Relaxed point defects in Hf3Zn3N (Fd-3m)

Each is one defect in a periodic cell, named by the atoms that it adds and removes. Nearby atoms may have rearranged, and its site needn't be the most stable one. Unless it was free, the lattice is the bulk crystal's, which may come from another functional.

One interstitial He atom (HeHf24N8Zn24), relaxed in r2SCAN with the lattice free:
57
Lattice="-6.0005 -0.0056 5.9905 5.987 -0.0107 5.977 -0.0051 11.9877 -0.0164" pbc="T T T"
N -0.006 6.018 -0.001
Zn 0.511 2.498 0.524
Hf 1.476 5.269 1.505
Hf -0.717 7.525 1.487
Hf 1.49 9.774 1.496
Hf -1.525 10.545 2.217
Zn 0.516 0.549 2.48
Zn 2.47 2.488 2.474
N -3.006 0.033 3.007
Zn 2.993 0.017 2.992
Zn 0.004 3.032 3
Zn -3.014 6.037 3.033
N 2.959 6.014 3.025
N -0.004 9.053 2.958
Zn -2.48 3.533 3.515
Zn -0.545 5.526 3.544
Zn 3.498 9.543 3.514
Hf 1.44 7.524 3.765
Hf -1.531 8.412 4.39
Hf -1.505 0.734 4.498
Hf 2.314 4.484 4.491
Hf 4.486 6.749 4.485
Hf -3.765 10.52 4.469
Hf 0.74 10.524 4.48
Hf 1.491 1.508 5.248
Hf -4.507 7.504 5.237
Zn 3.511 11.494 5.448
Zn -0.547 3.47 5.465
Zn -2.556 5.363 5.475
Zn -5.999 0.021 5.991
N -0.012 0.022 5.991
Zn -3.021 2.962 5.991
N 3.02 2.985 5.989
Zn 0.239 5.759 5.987
He -1.33 7.326 5.988
N -3.029 9.021 5.976
Zn 3.038 9.02 5.974
Zn -3.528 0.524 6.513
Zn 2.531 6.542 6.524
Zn 0.633 8.549 6.494
Hf 4.495 4.508 6.733
Hf -1.51 10.502 6.711
Hf -0.76 1.502 7.485
Hf 3.746 1.504 7.483
Hf 1.503 3.674 7.481
Hf 1.484 11.305 7.462
Hf -2.424 7.525 7.576
Hf -1.515 4.522 8.234
Zn 0.477 6.533 8.429
Zn 2.456 8.496 8.437
Zn -0.044 8.998 8.934
N -0.032 3.001 8.967
Zn -0.535 11.478 9.477
Hf 1.488 1.515 9.718
Hf -1.501 2.263 10.473
Hf 0.68 4.506 10.468
Zn -0.521 9.521 11.422

One interstitial B atom (BHf48N16Zn48), relaxed in r2SCAN with the lattice free:
113
Lattice="0 0 -11.9574 11.9574 0 0 0 -11.9574 0" pbc="T T T"
N 6.028 -11.924 -11.927
N 2.955 -3.04 -11.927
Zn 2.457 -11.426 -11.429
Zn 0.519 -9.487 -11.443
Zn 8.465 -5.476 -11.443
Zn 6.526 -3.537 -11.429
Hf 10.47 -7.482 -11.23
Hf 4.492 -1.503 -11.198
Hf 5.246 -10.475 -10.478
Hf 9.708 -10.473 -10.476
Hf 7.479 -8.244 -10.476
Hf 1.504 -6.719 -10.476
Hf 3.737 -4.489 -10.478
Hf 11.233 -4.49 -10.476
Hf 1.506 -2.257 -10.478
Hf 7.477 -0.749 -10.478
Hf 4.492 -7.482 -9.708
Hf 10.47 -1.503 -9.708
Zn 0.519 -11.439 -9.491
Zn 2.471 -9.487 -9.491
Zn 6.513 -5.476 -9.491
Zn 8.465 -3.524 -9.491
Zn 0.005 -8.974 -8.977
N 5.985 -8.974 -8.978
N 2.998 -5.989 -8.978
Zn 8.978 -5.99 -8.977
N 0.005 -2.996 -8.978
Zn 5.995 -3.007 -8.966
Zn 2.988 0.001 -8.966
N 8.978 -0.01 -8.978
Zn 9.492 -8.46 -8.464
Zn 11.449 -6.503 -8.464
Zn 3.517 -2.478 -8.452
Zn 5.467 -0.528 -8.452
Hf 7.479 -10.473 -8.247
Hf 1.504 -4.49 -8.247
Hf 10.47 -11.227 -7.485
Hf 4.492 -9.705 -7.485
Hf 2.258 -7.482 -7.485
Hf 6.725 -7.482 -7.485
Hf 4.492 -5.259 -7.485
Hf 10.47 -3.737 -7.485
Hf 0.736 -1.503 -7.485
Hf 8.247 -1.503 -7.485
Hf 1.504 -10.473 -6.723
Hf 7.479 -4.49 -6.723
Zn 11.449 -8.46 -6.507
Zn 9.492 -6.503 -6.507
Zn 5.467 -2.478 -6.518
Zn 3.517 -0.528 -6.518
N 2.998 -8.974 -5.992
Zn 8.978 -8.974 -5.993
Zn 0.005 -5.99 -5.993
N 5.985 -5.989 -5.992
Zn 2.988 -3.007 -6.004
N 8.978 -2.996 -5.992
N 0.005 -0.01 -5.992
Zn 5.995 0.001 -6.004
Zn 8.465 -11.439 -5.479
Zn 6.513 -9.487 -5.479
Zn 2.471 -5.476 -5.479
Zn 0.519 -3.524 -5.479
Hf 4.492 -7.482 -5.262
Hf 10.47 -1.503 -5.262
Hf 3.737 -10.475 -4.492
Hf 11.233 -10.473 -4.494
Hf 1.504 -8.244 -4.494
Hf 7.479 -6.719 -4.494
Hf 5.246 -4.489 -4.492
Hf 9.708 -4.49 -4.494
Hf 7.477 -2.257 -4.492
Hf 1.506 -0.749 -4.492
Hf 4.492 -1.503 -3.772
Hf 10.47 -7.482 -3.74
Zn 6.526 -11.426 -3.541
Zn 8.465 -9.487 -3.527
Zn 0.519 -5.476 -3.527
Zn 2.457 -3.537 -3.541
N 2.955 -11.924 -3.043
N 0.005 -8.974 -3
Zn 5.995 -8.963 -3.01
Zn 2.988 -6.001 -3.01
N 8.978 -5.989 -3
N 6.028 -3.04 -3.043
Zn 11.951 -3.007 -3.01
Zn 8.989 0.001 -3.01
Zn 3.517 -8.449 -2.481
Zn 5.467 -6.515 -2.481
Zn 9.503 -2.478 -2.481
Zn 11.437 -0.528 -2.481
Hf 1.506 -10.475 -2.261
Hf 7.477 -4.489 -2.261
Hf 4.492 -11.195 -1.506
Hf 10.47 -9.705 -1.506
Hf 0.736 -7.482 -1.506
Hf 8.247 -7.482 -1.506
Hf 10.47 -5.259 -1.506
Hf 4.492 -3.768 -1.506
Hf 2.226 -1.503 -1.506
B 4.492 -1.503 -1.506
Hf 6.757 -1.503 -1.506
Hf 7.477 -10.475 -0.752
Hf 1.506 -4.489 -0.752
Zn 5.467 -8.449 -0.531
Zn 3.517 -6.515 -0.531
Zn 11.437 -2.478 -0.531
Zn 9.503 -0.528 -0.531
Zn 2.988 -8.963 -0.003
N 8.978 -8.974 -0.013
N 0.005 -5.989 -0.013
Zn 5.995 -6.001 -0.003
Zn 8.989 -3.007 -0.003
Zn 11.951 0.001 -0.003

One interstitial O atom (Hf48N16OZn48, net moment 1.4 μB), relaxed in r2SCAN with the lattice free:
113
Lattice="0 0 -11.9417 11.9417 0 0 0 -11.9417 0" pbc="T T T"
N 5.988 -11.928 -11.922
Zn 2.976 -8.948 -11.94
Zn 5.97 -5.996 -11.94
N 2.958 -3.016 -11.922
Zn 8.967 -2.998 -11.94
Zn 11.92 -0.004 -11.94
Zn 2.438 -11.408 -11.402
Zn 0.51 -9.48 -11.42
Zn 8.436 -5.464 -11.42
Zn 6.508 -3.536 -11.402
Hf 10.444 -7.472 -11.199
Hf 4.473 -1.501 -11.17
Hf 5.213 -10.466 -10.46
Hf 9.674 -10.466 -10.46
Hf 7.449 -8.241 -10.46
Hf 1.496 -6.702 -10.46
Hf 3.733 -4.478 -10.46
Hf 11.213 -4.478 -10.46
Hf 1.496 -2.241 -10.46
Hf 7.45 -0.761 -10.46
Hf 4.473 -7.472 -9.685
Hf 10.444 -1.501 -9.685
Zn 0.51 -11.425 -9.474
Zn 2.456 -9.48 -9.474
Zn 6.49 -5.464 -9.474
Zn 8.436 -3.518 -9.474
N 5.964 -8.964 -8.958
Zn 11.933 -8.961 -8.956
N 2.982 -5.98 -8.958
Zn 8.954 -5.982 -8.956
N 11.936 -2.992 -8.958
N 8.951 -0.01 -8.958
Zn 5.97 -2.998 -8.942
Zn 2.976 -0.004 -8.942
Zn 9.468 -8.447 -8.442
Zn 11.419 -6.496 -8.442
Zn 3.502 -2.472 -8.441
Zn 5.444 -0.53 -8.441
Hf 7.449 -10.466 -8.236
Hf 1.496 -4.478 -8.236
Hf 10.444 -11.205 -7.466
Hf 4.473 -9.691 -7.466
Hf 2.235 -7.472 -7.466
Hf 6.711 -7.472 -7.466
Hf 4.473 -5.253 -7.466
Hf 10.444 -3.739 -7.466
Hf 0.721 -1.501 -7.466
Hf 8.225 -1.501 -7.466
Hf 1.496 -10.466 -6.697
Hf 7.449 -4.478 -6.697
Zn 11.419 -8.447 -6.491
Zn 9.468 -6.496 -6.491
Zn 5.444 -2.472 -6.491
Zn 3.502 -0.53 -6.491
N 2.982 -8.964 -5.974
Zn 8.954 -8.961 -5.977
N 5.964 -5.98 -5.974
Zn 11.933 -5.982 -5.977
Zn 2.976 -2.998 -5.99
N 8.951 -2.992 -5.974
Zn 5.97 -0.004 -5.99
N 11.936 -0.01 -5.974
Zn 8.436 -11.425 -5.458
Zn 6.49 -9.48 -5.458
Zn 2.456 -5.464 -5.458
Zn 0.51 -3.518 -5.458
Hf 4.473 -7.472 -5.247
Hf 10.444 -1.501 -5.247
Hf 3.733 -10.466 -4.472
Hf 11.213 -10.466 -4.472
Hf 1.496 -8.241 -4.472
Hf 7.449 -6.702 -4.472
Hf 5.213 -4.478 -4.472
Hf 9.674 -4.478 -4.472
Hf 7.45 -2.241 -4.472
Hf 1.496 -0.761 -4.472
Hf 4.473 -1.501 -3.762
Hf 10.444 -7.472 -3.733
Zn 6.508 -11.408 -3.53
Zn 8.436 -9.48 -3.513
Zn 0.51 -5.464 -3.513
Zn 2.438 -3.536 -3.53
N 2.958 -11.928 -3.01
N 11.936 -8.964 -2.986
Zn 5.97 -8.948 -2.992
Zn 2.976 -5.996 -2.992
N 8.951 -5.98 -2.986
N 5.988 -3.016 -3.01
Zn 11.92 -2.998 -2.992
Zn 8.967 -0.004 -2.992
Zn 3.502 -8.447 -2.466
Zn 5.444 -6.497 -2.466
Zn 9.469 -2.472 -2.466
Zn 11.419 -0.53 -2.466
Hf 1.496 -10.466 -2.235
Hf 7.45 -4.478 -2.235
Hf 4.473 -11.176 -1.495
Hf 10.444 -9.691 -1.495
Hf 0.721 -7.472 -1.495
Hf 8.225 -7.472 -1.495
Hf 10.444 -5.253 -1.495
Hf 4.473 -3.768 -1.495
Hf 2.206 -1.501 -1.495
O 4.473 -1.501 -1.495
Hf 6.74 -1.501 -1.495
Hf 7.45 -10.466 -0.756
Hf 1.496 -4.478 -0.756
Zn 5.444 -8.447 -0.524
Zn 3.502 -6.497 -0.524
Zn 11.419 -2.472 -0.524
Zn 9.469 -0.53 -0.524
N 8.951 -8.964 -0.005
N 11.936 -5.98 -0.005

One interstitial C atom (CHf48N16Zn48, net moment 1.7 μB), relaxed in r2SCAN with the lattice free:
113
Lattice="0 0 -11.9523 11.9523 0 0 0 -11.9523 0" pbc="T T T"
N 6.015 -11.917 -11.911
Zn 2.975 -8.956 -11.947
Zn 5.979 -6.001 -11.947
N 2.939 -3.04 -11.911
Zn 8.976 -3.004 -11.947
Zn 11.93 0 -11.947
Zn 2.438 -11.416 -11.41
Zn 0.506 -9.484 -11.429
Zn 8.448 -5.473 -11.429
Zn 6.516 -3.541 -11.41
Hf 10.453 -7.478 -11.214
Hf 4.477 -1.502 -11.214
Hf 5.224 -10.473 -10.468
Hf 9.685 -10.471 -10.466
Hf 7.46 -8.246 -10.466
Hf 1.494 -6.711 -10.466
Hf 3.73 -4.484 -10.468
Hf 11.221 -4.485 -10.466
Hf 1.496 -2.249 -10.468
Hf 7.458 -0.755 -10.468
Hf 4.477 -7.478 -9.694
Hf 10.453 -1.502 -9.694
Zn 0.506 -11.435 -9.478
Zn 2.457 -9.484 -9.478
Zn 6.497 -5.473 -9.478
Zn 8.448 -3.522 -9.478
N 5.968 -8.971 -8.966
Zn 11.943 -8.969 -8.963
N 2.986 -5.986 -8.966
Zn 8.963 -5.988 -8.963
Zn 5.979 -3.004 -8.95
N 11.946 -2.994 -8.966
Zn 2.975 0 -8.95
N 8.96 -0.011 -8.966
Zn 9.474 -8.457 -8.451
Zn 11.432 -6.5 -8.451
Zn 3.504 -2.475 -8.444
Zn 5.449 -0.53 -8.444
Hf 7.46 -10.471 -8.24
Hf 1.494 -4.485 -8.24
Hf 10.453 -11.22 -7.473
Hf 4.477 -9.7 -7.473
Hf 2.242 -7.478 -7.473
Hf 6.711 -7.478 -7.473
Hf 4.477 -5.257 -7.473
Hf 10.453 -3.737 -7.473
Hf 0.722 -1.502 -7.473
Hf 8.231 -1.502 -7.473
Hf 1.494 -10.471 -6.705
Hf 7.46 -4.485 -6.705
Zn 11.432 -8.457 -6.494
Zn 9.474 -6.5 -6.494
Zn 5.449 -2.475 -6.502
Zn 3.504 -0.53 -6.502
N 2.986 -8.971 -5.98
Zn 8.963 -8.969 -5.982
N 5.968 -5.986 -5.98
Zn 11.943 -5.988 -5.982
Zn 2.975 -3.004 -5.995
N 8.96 -2.994 -5.98
Zn 5.979 0 -5.995
N 11.946 -0.011 -5.98
Zn 8.448 -11.435 -5.467
Zn 6.497 -9.484 -5.467
Zn 2.457 -5.473 -5.467
Zn 0.506 -3.522 -5.467
Hf 4.477 -7.478 -5.251
Hf 10.453 -1.502 -5.251
Hf 3.73 -10.473 -4.478
Hf 11.221 -10.471 -4.48
Hf 1.494 -8.246 -4.48
Hf 7.46 -6.711 -4.48
Hf 5.224 -4.484 -4.478
Hf 9.685 -4.485 -4.48
Hf 7.458 -2.249 -4.478
Hf 1.496 -0.755 -4.478
Hf 10.453 -7.478 -3.731
Hf 4.477 -1.502 -3.731
Zn 6.516 -11.416 -3.536
Zn 8.448 -9.484 -3.517
Zn 0.506 -5.473 -3.517
Zn 2.438 -3.541 -3.536
N 2.939 -11.917 -3.035
Zn 5.979 -8.956 -2.999
N 11.946 -8.971 -2.988
Zn 2.975 -6.001 -2.999
N 8.96 -5.986 -2.988
N 6.015 -3.04 -3.035
Zn 11.93 -3.004 -2.999
Zn 8.976 0 -2.999
Zn 3.504 -8.45 -2.469
Zn 5.449 -6.507 -2.469
Zn 9.482 -2.475 -2.469
Zn 11.424 -0.53 -2.469
Hf 1.496 -10.473 -2.244
Hf 7.458 -4.484 -2.244
Hf 4.477 -11.22 -1.497
Hf 10.453 -9.7 -1.497
Hf 0.722 -7.478 -1.497
Hf 8.231 -7.478 -1.497
Hf 10.453 -5.257 -1.497
Hf 4.477 -3.737 -1.497
Hf 2.242 -1.502 -1.497
C 4.477 -1.502 -1.497
Hf 6.712 -1.502 -1.497
Hf 7.458 -10.473 -0.75
Hf 1.496 -4.484 -0.75
Zn 5.449 -8.45 -0.524
Zn 3.504 -6.507 -0.524
Zn 11.424 -2.475 -0.524
Zn 9.482 -0.53 -0.524
N 8.96 -8.971 -0.005
N 11.946 -5.986 -0.005

One interstitial F atom (FHf48N16Zn48), relaxed in r2SCAN with the lattice free:
113
Lattice="0 0 -11.9432 11.9432 0 0 0 -11.9432 0" pbc="T T T"
Zn 2.975 -8.949 -11.94
Zn 5.972 -5.997 -11.94
Zn 8.969 -3 -11.94
Zn 11.921 -0.002 -11.94
Zn 2.447 -11.418 -11.413
Zn 0.512 -9.483 -11.422
Zn 8.435 -5.463 -11.422
Zn 6.5 -3.527 -11.413
Hf 10.445 -7.473 -11.2
Hf 4.473 -1.501 -11.082
Hf 5.214 -10.466 -10.46
Hf 9.675 -10.467 -10.461
Hf 7.451 -8.243 -10.461
Hf 1.496 -6.703 -10.461
Hf 3.733 -4.479 -10.46
Hf 11.215 -4.478 -10.461
Hf 1.495 -2.242 -10.46
Hf 7.452 -0.761 -10.46
Hf 4.473 -7.473 -9.685
Hf 10.445 -1.501 -9.685
Zn 0.512 -11.427 -9.477
Zn 2.456 -9.483 -9.477
Zn 6.49 -5.463 -9.477
Zn 8.435 -3.518 -9.477
N 5.967 -8.965 -8.959
Zn 11.935 -8.963 -8.957
N 2.98 -5.981 -8.959
Zn 8.955 -5.983 -8.957
N 11.937 -2.994 -8.959
N 8.953 -0.008 -8.959
Zn 5.972 -3 -8.943
Zn 2.975 -0.002 -8.943
Zn 9.471 -8.447 -8.442
Zn 11.42 -6.498 -8.442
Zn 3.499 -2.475 -8.438
Zn 5.448 -0.527 -8.438
Hf 7.451 -10.467 -8.237
Hf 1.496 -4.478 -8.237
Hf 10.445 -11.206 -7.467
Hf 4.473 -9.69 -7.467
Hf 2.235 -7.473 -7.467
Hf 6.712 -7.473 -7.467
Hf 4.473 -5.255 -7.467
Hf 10.445 -3.74 -7.467
Hf 0.719 -1.501 -7.467
Hf 8.227 -1.501 -7.467
Hf 1.496 -10.467 -6.697
Hf 7.451 -4.478 -6.697
Zn 11.42 -8.447 -6.493
Zn 9.471 -6.498 -6.493
Zn 5.448 -2.475 -6.496
Zn 3.499 -0.527 -6.496
N 2.98 -8.965 -5.975
Zn 8.955 -8.963 -5.977
N 5.967 -5.981 -5.975
Zn 11.935 -5.983 -5.977
Zn 2.975 -3 -5.991
N 8.953 -2.994 -5.975
Zn 5.972 -0.002 -5.991
N 11.937 -0.008 -5.975
Zn 8.435 -11.427 -5.457
Zn 6.49 -9.483 -5.457
Zn 2.456 -5.463 -5.457
Zn 0.512 -3.518 -5.457
Hf 4.473 -7.473 -5.249
Hf 10.445 -1.501 -5.249
Hf 3.733 -10.466 -4.474
Hf 11.215 -10.467 -4.473
Hf 1.496 -8.243 -4.473
Hf 7.451 -6.703 -4.473
Hf 5.214 -4.479 -4.474
Hf 9.675 -4.478 -4.473
Hf 7.452 -2.242 -4.474
Hf 1.495 -0.761 -4.474
Hf 4.473 -1.501 -3.852
Hf 10.445 -7.473 -3.734
Zn 6.5 -11.418 -3.522
Zn 8.435 -9.483 -3.512
Zn 0.512 -5.463 -3.512
Zn 2.447 -3.527 -3.522
N 11.937 -8.965 -2.989
Zn 5.972 -8.949 -2.994
Zn 2.975 -5.997 -2.994
N 8.953 -5.981 -2.989
N 5.965 -2.992 -2.987
Zn 11.921 -3 -2.994
N 2.982 -0.01 -2.987
Zn 8.969 -0.002 -2.994
Zn 3.499 -8.443 -2.47
Zn 5.448 -6.502 -2.47
Zn 9.474 -2.475 -2.47
Zn 11.416 -0.527 -2.47
Hf 1.495 -10.466 -2.236
Hf 7.452 -4.479 -2.236
Hf 4.473 -11.088 -1.495
Hf 10.445 -9.69 -1.495
Hf 0.719 -7.473 -1.495
Hf 8.227 -7.473 -1.495
Hf 10.445 -5.255 -1.495
Hf 4.473 -3.857 -1.495
Hf 2.117 -1.501 -1.495
F 4.473 -1.501 -1.495
Hf 6.83 -1.501 -1.495
Hf 7.452 -10.466 -0.755
Hf 1.495 -4.479 -0.755
Zn 5.448 -8.443 -0.521
Zn 3.499 -6.502 -0.521
Zn 11.416 -2.475 -0.521
Zn 9.474 -0.527 -0.521
N 8.953 -8.965 -0.002
N 11.937 -5.981 -0.002
N 2.982 -2.992 -0.004
N 5.965 -0.01 -0.004
